Relaxed structures from a DFT study of the Σ5 (210)[001] symmetric tilt grain boundary in bcc Fe

They can include metastable forms and reference structures, such as a clean host or a free molecule. Learned potentials proposed many of the starting structures, and made any amorphous part.

One form of the boundary (Fe42, net moment 113.3 μB), relaxed in r2SCAN:
{"group": "Pmc2_1", "cell": {"a": 2.866, "b": 6.41, "c": 27.579}, "sites": [["Fe", "2a", 0, 0.0177, 0.6025], ["Fe", "2a", 0, 0.0196, 0.3732], ["Fe", "2a", 0, 0.1715, 0.7377], ["Fe", "2a", 0, 0.1807, 0.9644], ["Fe", "2a", 0, 0.192, 0.1981], ["Fe", "2a", 0, 0.2216, 0.5123], ["Fe", "2a", 0, 0.2405, 0.2834], ["Fe", "2a", 0, 0.3795, 0.0585], ["Fe", "2a", 0, 0.3799, 0.8207], ["Fe", "2a", 0, 0.4219, 0.6557], ["Fe", "2a", 0, 0.4221, 0.4194], ["Fe", "2b", 0.5, 0.0679, 0.8039], ["Fe", "2b", 0.5, 0.0807, 0.0338], ["Fe", "2b", 0.5, 0.1126, 0.67], ["Fe", "2b", 0.5, 0.1205, 0.4426], ["Fe", "2b", 0.5, 0.2819, 0.8942], ["Fe", "2b", 0.5, 0.2827, 0.1279], ["Fe", "2b", 0.5, 0.3232, 0.5825], ["Fe", "2b", 0.5, 0.3246, 0.3511], ["Fe", "2b", 0.5, 0.4792, 0.9888], ["Fe", "2b", 0.5, 0.4962, 0.7366]]}

One form of the boundary (Fe40, net moment 108.2 μB), relaxed in r2SCAN:
{"group": "Pmn2_1", "cell": {"a": 2.866, "b": 6.41, "c": 26.327}, "sites": [["Fe", "2a", 0, 0.0267, 0.112], ["Fe", "2a", 0, 0.0287, 0.8619], ["Fe", "2a", 0, 0.0693, 0.4392], ["Fe", "2a", 0, 0.0716, 0.689], ["Fe", "2a", 0, 0.2266, 0.9654], ["Fe", "2a", 0, 0.2379, 0.2039], ["Fe", "2a", 0, 0.27, 0.5867], ["Fe", "2a", 0, 0.2833, 0.3444], ["Fe", "2a", 0, 0.4081, 0.8227], ["Fe", "2a", 0, 0.4297, 0.0616], ["Fe", "2a", 0, 0.4569, 0.7333], ["Fe", "2a", 0, 0.4705, 0.4892], ["Fe", "2a", 0, 0.6297, 0.9169], ["Fe", "2a", 0, 0.6332, 0.1596], ["Fe", "2a", 0, 0.668, 0.6331], ["Fe", "2a", 0, 0.6759, 0.3938], ["Fe", "2a", 0, 0.8195, 0.7749], ["Fe", "2a", 0, 0.8294, 0.0134], ["Fe", "2a", 0, 0.8554, 0.2737], ["Fe", "2a", 0, 0.8722, 0.538]]}

The cleaved cell (Fe42, net moment 114 μB), relaxed in r2SCAN:
42
Lattice="2.8665 0 0 0 6.4097 0 0 0 40.5785" pbc="T T F"
Fe 2.866 1.488 7.105
Fe 1.432 5.945 7.614
Fe 2.866 3.971 8.21
Fe 1.432 2.074 8.922
Fe 2.866 0.128 9.535
Fe 1.432 4.614 10.152
Fe 2.866 2.703 10.845
Fe 1.432 0.774 11.463
Fe 2.866 5.254 12.077
Fe 1.432 3.34 12.755
Fe 2.866 1.417 13.391
Fe 1.432 5.89 13.993
Fe 2.866 3.969 14.675
Fe 1.432 2.062 15.338
Fe 2.866 0.105 15.889
Fe 1.432 4.586 16.589
Fe 2.866 2.691 17.366
Fe 1.432 0.705 17.753
Fe 2.866 5.157 18.528
Fe 2.866 1.085 19.624
Fe 1.432 3.168 19.604
Fe 2.866 4.875 20.881
Fe 1.432 0.448 21.46
Fe 2.866 2.449 21.917
Fe 1.432 4.346 22.758
Fe 2.866 6.304 23.373
Fe 1.432 1.832 23.949
Fe 2.866 3.734 24.644
Fe 1.432 5.672 25.286
Fe 2.866 1.195 25.899
Fe 1.432 3.113 26.559
Fe 2.866 5.041 27.205
Fe 1.432 0.565 27.825
Fe 2.866 2.479 28.488
Fe 1.432 4.406 29.122
Fe 2.866 6.341 29.735
Fe 1.432 1.844 30.423
Fe 2.866 3.767 31.045
Fe 1.432 5.715 31.656
Fe 2.866 1.204 32.367
Fe 1.432 3.177 32.964
Fe 2.866 5.131 33.473
